Relaxed surfaces of NbPdRh2 (R-3m)

Miller indices refer to the conventional cell with roughly a = 5.5 Å, c = 20.1 Å. A slab's termination, or an adsorbate's site, needn't be the most stable one. Unless it was free, the lattice is the bulk crystal's, which may come from another functional.

A (0001) slab (6 Nb, 6 Pd and 12 Rh atoms), relaxed in r2SCAN with the first 8 atoms held:
24
Lattice="5.5304 0 0 -2.7652 4.7895 0 0 0 25.9182" pbc="T T F"
Nb 0 0 11.689
Rh 2.765 0.023 11.848
Rh 1.402 2.383 11.848
Rh 4.128 2.383 11.848
Pd 1.383 0.798 14.07
Pd 4.148 0.798 14.07
Nb 0 3.193 14.07
Pd 2.765 3.193 14.07
Pd -1.354 2.411 7.352
Pd 1.354 2.411 7.352
Pd 0 4.757 7.352
Nb 0 0 7.64
Rh 1.403 0.81 9.615
Rh 4.128 0.81 9.615
Rh 2.765 3.17 9.615
Nb 0 3.193 9.656
Rh 0 1.573 16.299
Rh -1.403 4.003 16.299
Rh 1.403 4.003 16.299
Nb 2.765 1.596 16.478
Nb 0 3.193 18.318
Rh 1.401 0.809 18.495
Rh 4.13 0.809 18.495
Rh 2.765 3.172 18.495

A (10-11) slab (9 Nb, 9 Pd and 18 Rh atoms), relaxed in r2SCAN with the first 12 atoms held:
36
Lattice="5.5304 0 0 -2.7652 6.8685 0 0 0 27.7297" pbc="T T F"
Rh 1.402 1.974 12.048
Rh 4.128 1.974 12.048
Rh 2.765 4.33 12.294
Nb 0 4.181 12.353
Nb 0 0 13.352
Pd 2.765 0 13.352
Rh 0 2.538 14.41
Nb 2.765 2.687 14.351
Rh -1.363 4.895 14.656
Rh 1.363 4.895 14.656
Pd 1.383 0.557 15.681
Pd 4.148 0.557 15.681
Rh 1.356 0.903 7.499
Rh 4.174 0.903 7.499
Rh 0 3.323 7.698
Nb 2.765 3.002 7.843
Pd 2.765 5.631 8.51
Nb 0 5.762 8.673
Nb 0 1.581 9.651
Rh 2.765 1.427 9.804
Rh -1.4 3.808 9.996
Rh 1.4 3.808 9.996
Pd -1.391 6.314 11
Pd 1.391 6.314 11
Rh 1.373 3.079 16.708
Rh 4.157 3.079 16.708
Rh 0 5.442 16.936
Nb 2.765 5.307 17.05
Pd 0 1.111 18.006
Nb 2.765 1.103 18.059
Nb 0 3.762 18.931
Rh 2.765 3.689 19.07
Rh -1.404 5.955 19.264
Rh 1.404 5.955 19.264
Pd 1.386 1.682 20.254
Pd 4.145 1.682 20.254

A (01-12) slab (9 Nb, 9 Pd and 18 Rh atoms), relaxed in r2SCAN with the first 12 atoms held:
36
Lattice="5.5304 0 0 0 7.4043 0 0 0 26.118" pbc="T T F"
Nb 2.765 1.813 11.711
Rh 0 1.966 11.759
Pd 1.383 4.306 12.018
Pd 4.148 4.306 12.018
Rh 2.765 6.646 12.277
Nb 0 6.799 12.325
Rh 1.402 0.919 13.951
Rh 4.128 0.919 13.951
Nb 0 3.274 14.179
Pd 2.765 3.274 14.179
Rh 1.402 5.628 14.407
Rh 4.128 5.628 14.407
Rh 2.765 3.974 7.486
Nb 0 3.849 7.58
Pd 1.391 6.359 7.605
Pd 4.139 6.359 7.605
Rh 0 1.404 7.945
Nb 2.765 1.452 8.087
Rh 1.367 2.985 9.64
Rh 4.163 2.985 9.64
Nb 2.765 5.382 9.719
Pd 0 5.345 9.826
Rh 1.376 0.284 10.078
Rh 4.154 0.284 10.078
Nb 0 7.145 16.092
Rh 2.765 7.318 16.069
Pd 1.373 2.246 16.323
Pd 4.157 2.246 16.323
Rh 0 4.573 16.575
Nb 2.765 4.707 16.69
Nb 2.765 1.09 18.327
Rh 1.368 6.309 18.262
Rh 4.163 6.309 18.262
Pd 0 1.247 18.507
Rh 1.428 3.579 18.63
Rh 4.103 3.579 18.63

A (02-21) slab (15 Nb, 15 Pd and 30 Rh atoms), relaxed in r2SCAN:
60
Lattice="5.5304 0 0 -2.7652 13.4559 0 0 0 25.3714" pbc="T T F"
Rh 1.385 2.299 7.493
Rh 4.145 2.299 7.493
Rh 0 9.047 7.528
Nb 2.765 9.238 7.645
Pd 1.391 6.706 7.907
Pd 4.139 6.706 7.907
Pd 0 13.453 7.877
Nb 0 0.049 8.059
Rh 2.765 4.427 8.439
Nb 0 4.256 8.528
Rh -1.361 11.184 8.469
Rh 1.361 11.184 8.469
Nb 2.765 2.141 9.735
Rh 0 1.984 9.835
Rh -1.367 8.739 9.772
Rh 1.367 8.739 9.772
Nb 2.765 6.413 10.22
Pd 0 6.442 10.316
Pd -1.38 13.154 10.322
Pd 1.38 13.154 10.322
Rh 1.364 4.149 10.843
Rh 4.167 4.149 10.843
Nb 2.765 10.729 10.775
Rh 0 10.866 10.855
Rh 1.365 1.737 12.145
Rh 4.165 1.737 12.145
Rh 2.765 8.458 12.174
Nb 0 8.616 12.213
Pd 1.383 6.16 12.686
Pd 4.148 6.16 12.686
Nb 0 12.888 12.686
Pd 2.765 12.888 12.686
Nb 2.765 3.704 13.158
Rh 0 3.861 13.198
Rh -1.4 10.582 13.226
Rh 1.4 10.582 13.226
Rh 2.765 1.453 14.516
Rh -1.401 8.171 14.528
Rh 1.401 8.171 14.528
Nb 0 1.591 14.596
Pd -1.38 12.621 15.05
Pd 1.38 12.621 15.05
Pd 2.765 5.877 15.055
Nb 0 5.907 15.152
Rh 2.765 10.335 15.536
Rh 1.398 3.581 15.6
Rh 4.132 3.581 15.6
Nb 0 10.178 15.637
Nb 2.765 8.064 16.843
Rh 1.405 1.136 16.903
Rh 4.126 1.136 16.903
Rh 0 7.893 16.933
Nb 2.765 12.27 17.313
Pd 1.374 5.613 17.465
Pd 4.156 5.613 17.465
Pd 0 12.322 17.495
Nb 0 3.082 17.726
Rh 2.765 3.273 17.843
Rh -1.38 10.02 17.879
Rh 1.38 10.02 17.879
